Relaxed surfaces of MnSnRu2 (I4/mmm)

Miller indices refer to the conventional cell with roughly a = 4.4 Å, c = 12.4 Å. A slab's termination, or an adsorbate's site, needn't be the most stable one. Unless it was free, the lattice is the bulk crystal's, which may come from another functional.

A (114) slab with N added as an adsorbate (16 Mn, 1 N, 32 Ru and 16 Sn atoms, net moment 1.4 μB), relaxed in RPBE with the first 32 atoms held:
65
Lattice="6.254 0 0 0 17.7949 0 0 0 21.1498" pbc="T T F"
Sn 3.127 3.301 5.718
Sn 0 7.748 5.7
Sn 0 12.198 5.718
Sn 3.127 16.645 5.7
Mn 3.127 7.725 5.991
Mn 0 16.623 5.991
Ru 1.569 1.068 6.136
Ru 4.685 1.068 6.136
Mn 0 3.255 6.105
Ru 1.558 9.965 6.136
Ru 4.696 9.965 6.136
Mn 3.127 12.153 6.105
Ru 1.462 5.478 6.176
Ru 4.792 5.478 6.176
Ru 1.665 14.376 6.176
Ru 4.589 14.376 6.176
Ru 1.509 7.738 8.149
Ru 4.745 7.738 8.149
Ru 1.618 16.636 8.149
Ru 4.636 16.636 8.149
Mn 3.127 1.092 8.191
Ru 1.63 3.283 8.216
Ru 4.624 3.283 8.216
Mn 0 5.499 8.25
Mn 0 9.989 8.191
Ru 1.497 12.18 8.216
Ru 4.757 12.18 8.216
Mn 3.127 14.396 8.25
Sn 0 1.027 8.264
Sn 3.127 5.561 8.278
Sn 3.127 9.925 8.264
Sn 0 14.458 8.278
Ru 1.634 1.117 10.434
Ru 4.62 1.117 10.434
Sn 0 3.365 10.387
Sn 0 7.74 10.353
Mn 3.127 7.784 10.411
Mn 0 12.224 10.41
Sn 3.127 12.25 10.388
Sn 3.127 16.626 10.371
Mn 0 16.703 10.39
Mn 3.127 3.309 10.451
Ru 1.614 5.554 10.497
Ru 4.64 5.554 10.497
Ru 1.498 10.023 10.46
Ru 4.756 10.023 10.46
Ru 1.526 14.436 10.494
Ru 4.728 14.436 10.494
Ru 1.586 3.338 12.509
Ru 4.668 3.338 12.509
Ru 1.617 7.788 12.474
Ru 4.637 7.788 12.474
Ru 1.465 16.742 12.465
Ru 4.789 16.742 12.465
Mn 0 1.172 12.552
Mn 3.127 9.904 12.58
Mn 0 5.534 12.66
Ru 1.659 12.247 12.653
Ru 4.595 12.247 12.653
Mn 3.127 14.578 12.745
Sn 3.127 1.105 12.945
Sn 0 10.015 12.943
Sn 0 14.475 12.864
Sn 3.127 5.563 12.955
N 3.127 12.932 13.654

A (114) slab with O added as an adsorbate (16 Mn, 1 O, 32 Ru and 16 Sn atoms, net moment 1.3 μB), relaxed in RPBE with the first 32 atoms held:
65
Lattice="6.254 0 0 0 17.7949 0 0 0 21.1498" pbc="T T F"
Sn 3.127 3.301 5.718
Sn 0 7.748 5.7
Sn 0 12.198 5.718
Sn 3.127 16.645 5.7
Mn 3.127 7.725 5.991
Mn 0 16.623 5.991
Ru 1.569 1.068 6.136
Ru 4.685 1.068 6.136
Mn 0 3.255 6.105
Ru 1.558 9.965 6.136
Ru 4.696 9.965 6.136
Mn 3.127 12.153 6.105
Ru 1.462 5.478 6.176
Ru 4.792 5.478 6.176
Ru 1.665 14.376 6.176
Ru 4.589 14.376 6.176
Ru 1.509 7.738 8.149
Ru 4.745 7.738 8.149
Ru 1.618 16.636 8.149
Ru 4.636 16.636 8.149
Mn 3.127 1.092 8.191
Ru 1.63 3.283 8.216
Ru 4.624 3.283 8.216
Mn 0 5.499 8.25
Mn 0 9.989 8.191
Ru 1.497 12.18 8.216
Ru 4.757 12.18 8.216
Mn 3.127 14.396 8.25
Sn 0 1.027 8.264
Sn 3.127 5.561 8.278
Sn 3.127 9.925 8.264
Sn 0 14.458 8.278
Ru 1.633 1.129 10.448
Ru 4.621 1.129 10.448
Sn 0 3.354 10.375
Sn 0 7.722 10.379
Mn 3.127 7.799 10.379
Ru 1.493 10.01 10.433
Ru 4.761 10.01 10.433
Mn 0 12.204 10.446
Sn 3.127 12.265 10.394
Sn 3.127 16.637 10.353
Mn 0 16.689 10.41
Mn 3.127 3.318 10.452
Ru 1.618 5.533 10.514
Ru 4.636 5.533 10.514
Ru 1.513 14.456 10.499
Ru 4.741 14.456 10.499
Ru 1.7 7.837 12.459
Ru 4.554 7.837 12.459
Mn 3.127 10.086 12.55
Ru 1.521 12.236 12.505
Ru 4.733 12.236 12.505
Ru 1.51 16.724 12.471
Ru 4.744 16.724 12.471
Mn 0 1.051 12.554
Ru 1.427 3.372 12.621
Ru 4.827 3.372 12.621
Mn 0 5.683 12.705
Mn 3.127 14.441 12.661
Sn 3.127 1.192 12.91
Sn 3.127 5.541 12.932
Sn 0 9.978 12.94
Sn 0 14.487 12.946
O 0 4.197 13.84

A (114) slab (16 Mn, 32 Ru and 16 Sn atoms), relaxed in RPBE with the first 32 atoms held:
64
Lattice="6.254 0 0 0 17.7949 0 0 0 21.1498" pbc="T T F"
Sn 3.127 3.301 5.718
Sn 0 7.748 5.7
Sn 0 12.198 5.718
Sn 3.127 16.645 5.7
Mn 3.127 7.725 5.991
Mn 0 16.623 5.991
Ru 1.569 1.068 6.136
Ru 4.685 1.068 6.136
Mn 0 3.255 6.105
Ru 1.558 9.965 6.136
Ru 4.696 9.965 6.136
Mn 3.127 12.153 6.105
Ru 1.462 5.478 6.176
Ru 4.792 5.478 6.176
Ru 1.665 14.376 6.176
Ru 4.589 14.376 6.176
Ru 1.509 7.738 8.149
Ru 4.745 7.738 8.149
Ru 1.618 16.636 8.149
Ru 4.636 16.636 8.149
Mn 3.127 1.092 8.191
Ru 1.63 3.283 8.216
Ru 4.624 3.283 8.216
Mn 0 5.499 8.25
Mn 0 9.989 8.191
Ru 1.497 12.18 8.216
Ru 4.757 12.18 8.216
Mn 3.127 14.396 8.25
Sn 0 1.027 8.264
Sn 3.127 5.561 8.278
Sn 3.127 9.925 8.264
Sn 0 14.458 8.278
Ru 1.634 1.116 10.436
Ru 4.62 1.116 10.436
Sn 0 3.37 10.385
Sn 0 7.732 10.372
Mn 3.127 7.797 10.399
Ru 1.492 10.014 10.435
Ru 4.762 10.014 10.435
Sn 3.127 12.267 10.386
Sn 3.127 16.63 10.372
Mn 0 16.694 10.401
Mn 3.127 3.309 10.463
Ru 1.618 5.555 10.502
Ru 4.636 5.555 10.502
Mn 0 12.207 10.462
Ru 1.509 14.452 10.501
Ru 4.745 14.452 10.501
Mn 0 1.143 12.544
Ru 1.567 3.328 12.514
Ru 4.687 3.328 12.514
Ru 1.667 7.819 12.473
Ru 4.587 7.819 12.473
Mn 3.127 10.044 12.543
Ru 1.556 12.224 12.514
Ru 4.698 12.224 12.514
Ru 1.463 16.717 12.474
Ru 4.791 16.717 12.474
Mn 0 5.567 12.66
Mn 3.127 14.461 12.659
Sn 3.127 1.098 12.938
Sn 0 9.992 12.938
Sn 0 14.447 12.949
Sn 3.127 5.547 12.95
